Relaxed surfaces of YC3Ta2 (P-3m1)

Miller indices refer to the conventional cell with roughly a = 3.2 Å, c = 8.0 Å. A slab's termination, or an adsorbate's site, needn't be the most stable one. Unless it was free, the lattice is the bulk crystal's, which may come from another functional.

A (01-12) slab (15 C, 10 Ta and 5 Y atoms), relaxed in r2SCAN:
30
Lattice="3.2439 0 0 0 9.9139 0 0 0 24.8352" pbc="T T F"
C 1.622 1.903 7.668
Y 0 9.865 7.657
Ta 0 3.374 7.921
C 1.622 4.979 7.852
C 1.622 8.012 7.888
Ta 0 6.519 8.065
C 0 3.429 9.968
Y 1.622 1.532 10.103
C 0 6.539 10.116
C 0 9.642 10.145
Ta 1.622 4.951 10.169
Ta 1.622 8.181 10.163
C 1.622 5.027 12.311
Y 0 3.184 12.418
Ta 0 6.571 12.37
C 1.622 8.141 12.418
C 1.622 1.342 12.525
Ta 0 9.711 12.465
Ta 1.622 1.417 14.666
Y 1.622 4.837 14.732
C 0 6.641 14.691
Ta 1.622 8.101 14.673
C 0 9.743 14.72
C 0 2.94 14.867
Ta 0 9.764 16.77
Ta 0 2.994 16.914
C 1.622 8.27 16.947
C 1.622 1.39 16.983
C 1.622 4.466 17.167
Y 0 6.418 17.178
